Relaxed structures from a DFT study of the coincidence interface of C54 TiSi2(001) with N-terminated TiN(111)

They can include metastable forms and reference structures, such as a clean host or a free molecule. Learned potentials proposed many of the starting structures, and made any amorphous part.

A periodic cell (N76Si80Ti97), relaxed in r2SCAN with the first 59 atoms held:
253
Lattice="11.873 4.1324 0 2.3153 12.3972 0 0.3667 0.0164 21.0143" pbc="T T T"
Si 6.387 12.348 0.488
Si 3.897 8.52 0.583
Ti 8.846 11.004 0.603
Ti 3.924 11.207 0.567
Si 8.74 5.501 0.736
Ti 11.046 15.262 0.75
Si 1.609 1.84 0.814
Ti 4.082 2.898 0.788
Si 6.398 4.281 0.845
Si 4.023 5.734 0.787
Ti 6.514 6.999 0.76
Ti 11.202 7.108 0.809
Si 8.907 8.343 0.818
Si 6.306 9.82 0.833
Si 8.775 14.176 0.828
Si 11.416 4.545 0.891
Si 11.332 9.66 0.921
Si 11.132 12.055 0.882
Si 12.975 13.608 0.884
Si 1.769 4.226 1.019
Ti 1.606 7.007 0.962
Ti 5.229 10.43 18.933
Ti 6.8 12.851 18.9
Ti 1.632 0.643 18.973
Ti 6.098 2.881 18.993
Ti 3.222 3.057 19.021
Ti 10.653 5.03 19.018
Ti 7.735 5.266 18.966
Ti 4.853 5.468 19.001
Ti 12.217 7.41 19
Ti 9.33 7.655 18.968
Ti 6.475 7.859 18.957
Ti 3.554 8.08 18.957
Ti 10.919 10.039 19.03
Ti 8.047 10.242 19
Ti 9.658 12.68 19.034
Ti 11.325 15.057 19.019
Ti 1.911 5.684 19.068
Ti 2.35 10.666 19.059
Ti 12.543 12.437 19.066
N 4.612 2.091 20.041
N 7.852 6.933 20.047
N 1.736 2.264 20.097
N 10.729 6.679 20.065
N 2.11 7.337 20.079
N 6.579 9.476 20.119
N 6.24 4.533 20.157
N 3.83 9.654 20.232
N 10.96 11.766 20.201
N 8.076 11.988 20.22
N 5.418 12.112 20.153
N 9.838 14.345 20.21
N 9.131 4.404 20.278
N 12.22 9.037 20.307
N 9.386 9.314 20.266
N 12.733 14.187 20.318
N 14.391 16.414 20.257
N 4.943 7.099 20.639
N 3.347 4.716 20.671
Ti 2.809 9.053 2.829
Si 7.576 11.799 2.831
Ti 5.261 13.242 2.801
Ti 9.995 4.936 2.915
Ti 5.245 4.981 2.939
Si 5.207 7.696 2.93
Ti 7.602 9.051 2.873
Si 5.222 10.56 2.89
Si 2.775 11.767 2.903
Ti 9.952 13.191 2.9
Si 0.57 2.254 3.033
Si 5.293 2.253 3.017
Si 7.574 3.543 2.995
Si 2.899 3.583 3.022
Si 2.943 6.319 2.987
Si 7.7 6.348 2.989
Si 9.956 7.637 3.012
Si 9.988 10.424 2.965
Si 12.364 14.667 2.962
Ti 12.408 9.079 3.084
Si 12.297 11.756 3.132
Ti 5.276 9.097 5.016
Si 2.923 10.474 5.047
Si 7.696 10.478 4.986
Si 5.206 11.836 4.984
Ti 7.643 13.181 5.047
Ti 0.549 0.797 5.071
Si 2.959 2.186 5.056
Si 5.251 3.549 5.139
Si 9.977 3.545 5.125
Ti 7.658 4.939 5.136
Ti 2.893 4.954 5.147
Si 10.067 6.332 5.108
Si 5.334 6.381 5.104
Si 2.855 7.681 5.072
Si 7.656 7.662 5.084
Ti 10.048 9.056 5.114
Si 10.003 11.779 5.122
Ti 12.368 13.238 5.123
Si 10.023 14.615 5.12
Si 12.352 7.655 5.163
Si 12.441 10.496 5.2
Si 6.51 8.396 7.144
Si 4.104 9.779 7.145
Ti 6.483 11.177 7.11
Si 4.139 12.562 7.145
Si 6.372 13.768 7.137
Ti 1.753 2.866 7.229
Si 11.203 5.49 7.203
Si 1.883 8.596 7.159
Si 8.823 9.79 7.168
Si 8.873 12.556 7.246
Si 8.903 4.258 7.269
Si 4.14 4.428 7.252
Si 1.623 5.495 7.282
Si 6.428 5.57 7.267
Ti 8.882 6.978 7.309
Ti 4.09 7.078 7.295
Si 11.267 8.478 7.26
Si 11.172 13.876 7.286
Ti 13.596 15.28 7.288
Ti 6.452 2.868 7.355
Ti 11.237 11.094 7.377
Si 4.35 2.857 9.055
Si 11.045 6.891 9.132
Si 1.731 7.25 9.095
Si 8.475 8.519 9.241
Si 6.408 9.771 9.152
Ti 4.128 11.186 9.203
Si 2.182 1.545 9.363
Si 11.445 4.229 9.437
Ti 6.415 6.991 9.351
Ti 8.8 11.049 9.356
Si 11.037 12.63 9.415
Ti 11.256 15.276 9.429
Si 1.661 4.04 9.481
Si 8.733 5.487 9.498
Si 3.773 5.855 9.462
Si 4.377 8.584 9.53
Si 8.809 13.844 9.51
Si 13.553 13.985 9.534
Si 6.625 4.299 9.601
Si 6.454 12.17 9.56
Si 11.484 10.258 9.97
Si 9.688 9.23 11.142
Si 8.147 6.995 11.196
Si 3.438 9.94 11.211
Ti 3.228 3.017 11.503
Ti 1.91 5.734 11.452
Si 5.787 8.149 11.49
Si 7.45 10.799 11.478
Ti 12.575 12.475 11.545
Ti 10.493 5.062 11.622
Ti 5.008 5.454 11.635
Ti 12.09 7.525 11.552
Ti 9.673 12.572 11.617
Ti 3.905 12.858 11.599
Si 6.105 2.88 11.721
Si 11.366 15.108 11.896
N 6.593 9.494 12.417
N 3.379 4.752 12.63
N 4.72 2.194 12.69
N 1.718 2.328 12.651
N 5.034 7.163 12.745
N 2.03 7.359 12.709
N 8.135 11.857 12.746
N 9.801 14.427 12.654
N 11.938 4.106 12.774
N 6.246 4.425 12.8
N 10.723 6.686 12.767
N 12.364 9.073 12.768
N 11.043 11.774 12.791
N 12.546 14.128 12.83
N 9.121 4.231 12.868
N 7.877 6.908 12.885
N 9.442 9.316 12.861
N 3.633 9.722 12.898
N 5.236 12.132 12.855
Ti 3.138 1.426 13.898
Ti 1.903 4.017 13.939
Ti 3.394 6.435 13.885
Ti 12.375 10.74 13.933
Ti 4.691 3.848 14.05
Ti 12.17 5.78 13.996
Ti 9.286 5.978 14.001
Ti 6.377 6.156 14.025
Ti 10.865 8.349 13.968
Ti 7.971 8.588 13.997
Ti 5.018 8.788 14.031
Ti 2.126 8.975 13.968
Ti 9.587 10.974 14.004
Ti 6.601 11.258 13.981
Ti 3.762 11.416 14.008
Ti 8.241 13.572 14.001
Ti 7.591 3.639 14.09
Ti 11.136 13.366 14.118
Ti 12.877 15.764 14.074
N 4.821 5.487 15.24
N 1.951 5.689 15.221
N 12.24 7.444 15.238
N 9.343 7.647 15.245
N 6.449 7.858 15.225
N 3.545 8.063 15.224
N 8.05 10.249 15.216
N 5.168 10.458 15.234
N 6.783 12.871 15.238
N 1.621 0.695 15.252
N 6.097 2.861 15.259
N 3.216 3.072 15.251
N 10.641 5.04 15.266
N 7.749 5.252 15.281
N 10.945 10.027 15.269
N 2.303 10.652 15.287
N 12.539 12.411 15.266
N 9.65 12.643 15.269
N 11.311 15.04 15.31
Ti 4.602 2.158 16.476
Ti 1.727 2.37 16.502
Ti 11.976 4.082 16.55
Ti 9.115 4.297 16.519
Ti 6.217 4.519 16.55
Ti 3.347 4.759 16.519
Ti 10.721 6.697 16.513
Ti 7.81 6.905 16.469
Ti 4.954 7.118 16.469
Ti 2.073 7.333 16.537
Ti 12.336 9.093 16.513
Ti 9.45 9.315 16.494
Ti 6.563 9.512 16.487
Ti 3.679 9.749 16.5
Ti 11.058 11.705 16.548
Ti 8.195 11.892 16.471
Ti 5.29 12.124 16.457
Ti 12.685 14.086 16.544
Ti 9.803 14.31 16.527
N 3.109 1.42 17.71
N 12.122 5.75 17.744
N 6.32 6.181 17.748
N 10.84 8.386 17.746
N 7.942 8.578 17.712
N 5.071 8.772 17.707
N 6.69 11.176 17.684
N 8.301 13.596 17.716
N 7.62 3.578 17.761
N 4.711 3.811 17.76
N 1.848 4.03 17.766
N 9.235 5.974 17.753
N 3.446 6.399 17.774
N 2.183 9.004 17.778
N 12.445 10.759 17.792
N 9.551 10.984 17.781
N 3.822 11.39 17.755
N 11.176 13.378 17.79
N 12.824 15.748 17.789

A periodic cell (N76Si80Ti97), relaxed in r2SCAN with the first 59 atoms held:
253
Lattice="11.873 4.1324 0 2.3153 12.3972 0 0.3667 0.0164 21.0143" pbc="T T T"
Si 6.387 12.348 0.488
Si 3.897 8.52 0.583
Ti 8.846 11.004 0.603
Ti 3.924 11.207 0.567
Si 8.74 5.501 0.736
Ti 11.046 15.262 0.75
Si 1.609 1.84 0.814
Ti 4.082 2.898 0.788
Si 6.398 4.281 0.845
Si 4.023 5.734 0.787
Ti 6.514 6.999 0.76
Ti 11.202 7.108 0.809
Si 8.907 8.343 0.818
Si 6.306 9.82 0.833
Si 8.775 14.176 0.828
Si 11.416 4.545 0.891
Si 11.332 9.66 0.921
Si 11.132 12.055 0.882
Si 12.975 13.608 0.884
Si 1.769 4.226 1.019
Ti 1.606 7.007 0.962
Ti 5.229 10.43 18.933
Ti 6.8 12.851 18.9
Ti 1.632 0.643 18.973
Ti 6.098 2.881 18.993
Ti 3.222 3.057 19.021
Ti 10.653 5.03 19.018
Ti 7.735 5.266 18.966
Ti 4.853 5.468 19.001
Ti 12.217 7.41 19
Ti 9.33 7.655 18.968
Ti 6.475 7.859 18.957
Ti 3.554 8.08 18.957
Ti 10.919 10.039 19.03
Ti 8.047 10.242 19
Ti 9.658 12.68 19.034
Ti 11.325 15.057 19.019
Ti 1.911 5.684 19.068
Ti 2.35 10.666 19.059
Ti 12.543 12.437 19.066
N 4.612 2.091 20.041
N 7.852 6.933 20.047
N 1.736 2.264 20.097
N 10.729 6.679 20.065
N 2.11 7.337 20.079
N 6.579 9.476 20.119
N 6.24 4.533 20.157
N 3.83 9.654 20.232
N 10.96 11.766 20.201
N 8.076 11.988 20.22
N 5.418 12.112 20.153
N 9.838 14.345 20.21
N 9.131 4.404 20.278
N 12.22 9.037 20.307
N 9.386 9.314 20.266
N 12.733 14.187 20.318
N 14.391 16.414 20.257
N 4.943 7.099 20.639
N 3.347 4.716 20.671
Ti 2.797 9.049 2.822
Si 7.556 11.802 2.837
Ti 5.247 13.236 2.815
Ti 9.984 4.926 2.911
Ti 5.231 4.968 2.929
Si 5.194 7.693 2.924
Ti 7.587 9.048 2.864
Si 5.219 10.565 2.902
Si 2.764 11.767 2.913
Ti 9.938 13.18 2.884
Si 5.28 2.239 3.024
Si 7.555 3.525 2.991
Si 2.884 3.562 3.03
Si 2.927 6.308 2.989
Si 7.688 6.341 2.982
Si 9.954 7.629 3.016
Si 9.974 10.413 2.966
Si 12.349 14.652 2.97
Si 0.565 2.239 3.066
Ti 12.396 9.059 3.091
Si 12.283 11.74 3.134
Ti 5.224 9.091 5.021
Si 2.893 10.458 5.047
Si 7.64 10.472 4.982
Si 5.143 11.84 5.02
Ti 0.511 0.778 5.12
Si 2.924 2.192 5.109
Si 5.19 3.54 5.135
Si 9.946 3.544 5.111
Ti 2.887 4.946 5.146
Ti 7.614 4.928 5.124
Si 10.034 6.31 5.099
Si 5.293 6.37 5.081
Si 2.816 7.686 5.071
Si 7.607 7.668 5.058
Ti 10.029 9.048 5.117
Si 9.964 11.779 5.084
Ti 7.579 13.181 5.076
Ti 12.342 13.216 5.136
Si 9.981 14.587 5.103
Si 12.376 7.645 5.2
Si 12.434 10.468 5.201
Si 6.472 8.401 7.142
Si 8.756 9.778 7.13
Ti 6.422 11.153 7.121
Si 8.836 4.211 7.245
Ti 4.073 7.048 7.241
Ti 8.792 6.952 7.228
Si 1.811 8.496 7.238
Si 4.019 9.748 7.174
Si 8.82 12.515 7.209
Si 6.291 13.741 7.208
Ti 13.531 15.236 7.227
Ti 6.428 2.853 7.289
Si 4.109 4.39 7.315
Si 1.644 5.488 7.282
Si 6.364 5.562 7.257
Si 11.145 5.61 7.255
Si 11.17 8.361 7.307
Ti 11.18 11.096 7.306
Si 4.093 12.575 7.271
Si 11.101 13.838 7.286
Ti 1.693 2.85 7.373
Si 4.385 2.763 9.149
Si 8.543 8.46 9.164
Si 6.374 9.738 9.173
Si 13.191 11.258 9.238
Si 11.181 4.26 9.292
Ti 6.401 7.021 9.337
Ti 8.779 11.029 9.326
Ti 4.023 11.133 9.296
Si 8.791 5.484 9.426
Si 11.038 12.521 9.415
Si 8.825 13.733 9.408
Ti 11.11 15.213 9.443
Si 6.601 4.383 9.502
Si 3.699 6.003 9.466
Ti 11.02 7.013 9.467
Si 4.319 8.522 9.494
Si 11.235 9.654 9.456
Si 6.397 12.146 9.55
Si 13.454 14.039 9.505
Si 1.496 4.028 9.643
Si 1.445 1.413 9.712
Si 8.211 6.991 11.143
Si 9.633 9.257 11.1
Si 3.27 9.695 11.197
Ti 3.203 3.013 11.544
Ti 1.964 5.756 11.517
Si 5.849 8.139 11.49
Si 7.447 10.806 11.45
Ti 6.117 2.872 11.592
Ti 10.591 5.034 11.622
Ti 5.01 5.482 11.596
Si 3.969 12.212 11.575
Ti 9.694 12.608 11.6
Ti 12.584 12.558 11.565
Si 12.168 7.427 11.812
Si 11.348 15.105 11.891
N 6.606 9.502 12.414
N 3.377 4.775 12.627
N 4.594 2.161 12.701
N 5.059 7.177 12.746
N 2.027 7.37 12.726
N 12.37 9.002 12.695
N 8.141 11.852 12.723
N 14.396 16.525 12.675
N 1.66 2.466 12.754
N 9.17 4.229 12.837
N 6.259 4.513 12.78
N 10.825 6.697 12.816
N 7.926 6.912 12.841
N 9.503 9.292 12.828
N 11.065 11.754 12.76
N 5.195 12.153 12.813
N 12.585 14.155 12.827
N 9.858 14.343 12.757
N 3.651 9.728 12.891
Ti 3.127 1.438 13.917
Ti 3.419 6.447 13.892
Ti 12.372 10.767 13.934
Ti 8.228 13.604 13.927
Ti 7.58 3.623 14.025
Ti 4.7 3.856 14.004
Ti 1.928 4.086 14.021
Ti 9.295 5.958 13.974
Ti 6.399 6.155 14.004
Ti 10.855 8.359 14.026
Ti 7.99 8.588 13.975
Ti 5.035 8.803 14.026
Ti 2.144 8.974 13.989
Ti 9.595 10.976 13.981
Ti 6.622 11.251 13.965
Ti 12.175 5.751 14.073
Ti 3.77 11.394 14.068
Ti 11.132 13.364 14.092
Ti 12.874 15.733 14.094
N 6.101 2.863 15.234
N 4.84 5.492 15.232
N 1.956 5.721 15.243
N 9.347 7.642 15.237
N 6.465 7.86 15.213
N 3.561 8.069 15.233
N 8.058 10.251 15.197
N 5.188 10.459 15.236
N 6.785 12.874 15.217
N 1.633 0.691 15.276
N 3.229 3.084 15.25
N 10.646 5.032 15.263
N 7.757 5.246 15.261
N 12.258 7.451 15.265
N 10.951 10.032 15.262
N 2.309 10.648 15.299
N 12.544 12.412 15.266
N 9.65 12.647 15.251
N 11.318 15.04 15.298
Ti 4.608 2.158 16.465
Ti 1.734 2.374 16.514
Ti 9.133 4.31 16.505
Ti 6.229 4.52 16.541
Ti 3.362 4.758 16.52
Ti 10.727 6.695 16.509
Ti 7.831 6.916 16.46
Ti 4.971 7.121 16.466
Ti 2.08 7.327 16.537
Ti 12.339 9.096 16.526
Ti 9.452 9.324 16.484
Ti 6.571 9.517 16.476
Ti 3.687 9.75 16.502
Ti 11.069 11.689 16.546
Ti 8.192 11.894 16.451
Ti 5.292 12.124 16.455
Ti 12.699 14.08 16.541
Ti 9.818 14.312 16.516
Ti 11.982 4.082 16.555
N 3.116 1.42 17.711
N 12.124 5.752 17.75
N 6.329 6.183 17.738
N 10.839 8.388 17.745
N 7.945 8.582 17.711
N 5.078 8.773 17.704
N 6.696 11.179 17.681
N 8.309 13.599 17.708
N 7.627 3.576 17.751
N 4.72 3.809 17.756
N 1.854 4.034 17.768
N 9.238 5.974 17.752
N 3.457 6.4 17.777
N 2.188 9.003 17.782
N 12.449 10.759 17.798
N 9.55 10.989 17.775
N 3.825 11.389 17.76
N 11.18 13.375 17.786
N 12.824 15.744 17.787

A periodic cell (N76Si80Ti97), relaxed in r2SCAN with the first 59 atoms held:
253
Lattice="11.873 4.1324 0 2.3153 12.3972 0 0.3667 0.0164 21.0143" pbc="T T T"
Si 6.387 12.348 0.488
Si 3.897 8.52 0.583
Ti 8.846 11.004 0.603
Ti 3.924 11.207 0.567
Si 8.74 5.501 0.736
Ti 11.046 15.262 0.75
Si 1.609 1.84 0.814
Ti 4.082 2.898 0.788
Si 6.398 4.281 0.845
Si 4.023 5.734 0.787
Ti 6.514 6.999 0.76
Ti 11.202 7.108 0.809
Si 8.907 8.343 0.818
Si 6.306 9.82 0.833
Si 8.775 14.176 0.828
Si 11.416 4.545 0.891
Si 11.332 9.66 0.921
Si 11.132 12.055 0.882
Si 12.975 13.608 0.884
Si 1.769 4.226 1.019
Ti 1.606 7.007 0.962
Ti 5.229 10.43 18.933
Ti 6.8 12.851 18.9
Ti 1.632 0.643 18.973
Ti 6.098 2.881 18.993
Ti 3.222 3.057 19.021
Ti 10.653 5.03 19.018
Ti 7.735 5.266 18.966
Ti 4.853 5.468 19.001
Ti 12.217 7.41 19
Ti 9.33 7.655 18.968
Ti 6.475 7.859 18.957
Ti 3.554 8.08 18.957
Ti 10.919 10.039 19.03
Ti 8.047 10.242 19
Ti 9.658 12.68 19.034
Ti 11.325 15.057 19.019
Ti 1.911 5.684 19.068
Ti 2.35 10.666 19.059
Ti 12.543 12.437 19.066
N 4.612 2.091 20.041
N 7.852 6.933 20.047
N 1.736 2.264 20.097
N 10.729 6.679 20.065
N 2.11 7.337 20.079
N 6.579 9.476 20.119
N 6.24 4.533 20.157
N 3.83 9.654 20.232
N 10.96 11.766 20.201
N 8.076 11.988 20.22
N 5.418 12.112 20.153
N 9.838 14.345 20.21
N 9.131 4.404 20.278
N 12.22 9.037 20.307
N 9.386 9.314 20.266
N 12.733 14.187 20.318
N 14.391 16.414 20.257
N 4.943 7.099 20.639
N 3.347 4.716 20.671
Ti 2.798 9.041 2.823
Si 7.567 11.796 2.829
Ti 5.248 13.24 2.813
Ti 9.987 4.928 2.909
Ti 5.235 4.975 2.931
Si 5.199 7.689 2.93
Ti 7.594 9.041 2.867
Si 5.213 10.559 2.894
Si 2.77 11.761 2.898
Ti 9.946 13.178 2.882
Si 5.279 2.232 3.014
Si 7.562 3.53 2.985
Si 2.889 3.571 3.036
Si 2.928 6.304 2.992
Si 7.69 6.343 2.994
Si 9.949 7.626 3.014
Si 9.981 10.411 2.97
Si 12.352 14.657 2.955
Si 0.568 2.25 3.051
Ti 12.399 9.063 3.095
Si 12.286 11.736 3.129
Ti 5.257 9.093 5.016
Si 2.903 10.455 5.028
Si 7.675 10.463 4.969
Si 5.169 11.84 4.991
Ti 0.52 0.771 5.077
Si 2.909 2.18 5.094
Si 5.232 3.548 5.1
Si 9.951 3.536 5.105
Ti 7.632 4.927 5.126
Si 10.053 6.319 5.112
Si 5.294 6.377 5.094
Si 2.839 7.675 5.072
Si 7.628 7.657 5.091
Ti 10.037 9.041 5.12
Si 9.974 11.772 5.109
Ti 7.599 13.172 5.057
Ti 12.349 13.22 5.112
Si 10.001 14.586 5.081
Ti 2.87 4.951 5.16
Si 12.343 7.635 5.206
Si 12.427 10.478 5.211
Si 4.053 9.773 7.137
Ti 6.452 11.161 7.065
Si 4.077 1.465 7.205
Ti 6.45 2.847 7.244
Si 4.116 4.275 7.248
Si 11.155 5.449 7.194
Si 6.389 5.579 7.245
Si 6.489 8.415 7.158
Si 1.824 8.539 7.165
Si 8.79 9.789 7.157
Si 4.124 12.548 7.186
Si 8.848 12.553 7.232
Ti 13.55 15.233 7.223
Ti 1.724 2.816 7.338
Si 8.858 4.222 7.256
Si 1.566 5.439 7.315
Ti 8.843 6.953 7.3
Ti 4.072 7.076 7.289
Si 11.218 8.453 7.304
Si 11.123 13.849 7.268
Ti 11.193 11.074 7.357
Si 1.947 7.13 9.097
Si 11.047 6.796 9.164
Si 8.445 8.525 9.232
Si 6.389 9.855 9.185
Si 3.982 5.604 9.348
Ti 6.398 7.015 9.33
Ti 4.058 11.157 9.257
Si 6.469 12.466 9.283
Ti 4.144 2.898 9.371
Si 11.256 4.101 9.354
Ti 8.73 11.046 9.356
Si 10.963 12.618 9.376
Ti 11.142 15.226 9.443
Si 1.773 4.032 9.536
Si 6.464 4.287 9.478
Si 8.654 5.444 9.476
Si 4.383 8.58 9.497
Si 8.661 13.823 9.473
Si 13.454 13.97 9.467
Si 2.124 1.32 9.696
Si 11.481 10.329 9.964
Si 9.675 9.268 11.123
Si 8.142 6.981 11.175
Si 3.278 9.74 11.189
Ti 1.909 5.751 11.486
Si 5.803 8.123 11.487
Si 7.452 10.777 11.474
Ti 12.609 12.476 11.494
Ti 10.501 5.064 11.561
Ti 5.023 5.431 11.596
Ti 12.125 7.536 11.577
Si 3.93 12.245 11.57
Ti 9.695 12.577 11.614
Ti 6.11 2.846 11.666
Si 3.275 3.018 11.764
Si 11.362 15.082 11.896
N 6.586 9.485 12.421
N 12.059 4.153 12.647
N 3.37 4.706 12.646
N 1.806 2.482 12.695
N 10.755 6.68 12.742
N 5.035 7.159 12.746
N 2.045 7.358 12.717
N 8.128 11.855 12.736
N 4.558 2.202 12.803
N 9.158 4.224 12.829
N 6.257 4.5 12.803
N 12.372 9.092 12.762
N 9.445 9.32 12.848
N 11.058 11.763 12.796
N 5.187 12.154 12.798
N 12.582 14.131 12.818
N 9.866 14.329 12.774
N 7.89 6.916 12.869
N 3.645 9.735 12.886
Ti 3.41 6.46 13.905
Ti 12.377 10.755 13.936
Ti 3.113 1.406 13.987
Ti 7.577 3.615 14.041
Ti 1.881 4.078 14.048
Ti 12.175 5.782 13.976
Ti 9.309 5.966 13.969
Ti 6.386 6.151 14.013
Ti 10.873 8.353 13.95
Ti 7.976 8.581 13.989
Ti 5.023 8.797 14.017
Ti 2.134 8.971 13.962
Ti 9.589 10.968 14.006
Ti 6.609 11.249 13.965
Ti 8.247 13.573 13.963
Ti 4.724 3.855 14.082
Ti 3.765 11.401 14.059
Ti 11.13 13.364 14.091
Ti 12.876 15.743 14.078
N 10.652 5.038 15.242
N 4.832 5.498 15.248
N 1.959 5.721 15.248
N 12.244 7.448 15.237
N 9.349 7.645 15.232
N 6.458 7.862 15.222
N 3.553 8.072 15.23
N 8.05 10.25 15.208
N 5.177 10.458 15.232
N 6.782 12.867 15.237
N 1.613 0.696 15.261
N 6.106 2.857 15.258
N 3.22 3.09 15.275
N 7.761 5.25 15.264
N 10.946 10.029 15.266
N 2.304 10.649 15.286
N 12.546 12.418 15.271
N 9.655 12.644 15.266
N 11.327 15.045 15.298
Ti 4.606 2.159 16.482
Ti 1.724 2.371 16.514
Ti 11.985 4.093 16.535
Ti 9.135 4.309 16.506
Ti 3.356 4.761 16.533
Ti 10.732 6.698 16.487
Ti 7.822 6.911 16.477
Ti 4.967 7.122 16.467
Ti 2.081 7.327 16.534
Ti 12.334 9.101 16.513
Ti 9.448 9.322 16.49
Ti 6.565 9.521 16.482
Ti 3.681 9.75 16.493
Ti 8.181 11.903 16.453
Ti 5.287 12.122 16.464
Ti 12.706 14.091 16.545
Ti 9.818 14.32 16.519
Ti 6.232 4.525 16.553
Ti 11.066 11.706 16.56
N 3.112 1.42 17.711
N 12.12 5.753 17.747
N 9.241 5.978 17.747
N 6.324 6.184 17.747
N 10.837 8.388 17.744
N 7.943 8.581 17.71
N 5.074 8.774 17.706
N 6.693 11.18 17.684
N 8.31 13.6 17.715
N 7.632 3.582 17.756
N 4.719 3.811 17.762
N 1.849 4.033 17.767
N 3.455 6.402 17.781
N 2.187 9.002 17.782
N 12.447 10.76 17.797
N 9.55 10.988 17.774
N 3.819 11.388 17.757
N 11.182 13.381 17.79
N 12.828 15.751 17.785
